Relaxed crystal structures

Pt2TcO6 (P-31m), relaxed in r2SCAN:
{"group": "P-31m", "cell": {"a": 5.145, "c": 4.204}, "sites": [["Tc", "1a", 0, 0, 0], ["Pt", "2d", "1/3", "2/3", 0.5], ["O", "6k", 0.3374, 0, 0.2487]]}

Li2ReCl6 (P-31m), relaxed in r2SCAN:
{"group": "P-31m", "cell": {"a": 6.167, "c": 5.624}, "sites": [["Re", "1a", 0, 0, 0], ["Li", "2d", "1/3", "2/3", 0.5], ["Cl", "6k", 0.3168, 0, 0.2386]]}

Ag2ReCl6 (P-31m), relaxed in r2SCAN:
{"group": "P-31m", "cell": {"a": 6.377, "c": 5.879}, "sites": [["Re", "1a", 0, 0, 0], ["Ag", "2d", "1/3", "2/3", 0.5], ["Cl", "6k", 0.3064, 0, 0.2284]]}

Sc2IrO6 (P-31m), relaxed in r2SCANh:
{"group": "P-31m", "cell": {"a": 5.178, "c": 4.302}, "sites": [["Ir", "1a", 0, 0, 0], ["Sc", "2d", "1/3", "2/3", 0.5], ["O", "6k", 0.3099, 0, 0.247]]}

Li2ReI6 (P-31m), relaxed in r2SCAN:
{"group": "P-31m", "cell": {"a": 7.14, "c": 6.563}, "sites": [["Re", "1a", 0, 0, 0], ["Li", "2d", "1/3", "2/3", 0.5], ["I", "6k", 0.3169, 0, 0.2353]]}

Li2TcI6 (P-31m), relaxed in r2SCAN:
{"group": "P-31m", "cell": {"a": 7.141, "c": 6.583}, "sites": [["Tc", "1a", 0, 0, 0], ["Li", "2d", "1/3", "2/3", 0.5], ["I", "6k", 0.3182, 0, 0.2355]]}

Mn2TcO6 (P-31m), relaxed in r2SCANh:
{"group": "P-31m", "cell": {"a": 4.788, "c": 4.327}, "sites": [["Tc", "1a", 0, 0, 0], ["Mn", "2d", "1/3", "2/3", 0.5], ["O", "6k", 0.3449, 0, 0.263]]}

Cr2TcO6 (P-31m), relaxed in r2SCANh:
{"group": "P-31m", "cell": {"a": 4.843, "c": 4.292}, "sites": [["Tc", "1a", 0, 0, 0], ["Cr", "2d", "1/3", "2/3", 0.5], ["O", "6k", 0.3253, 0, 0.2533]]}
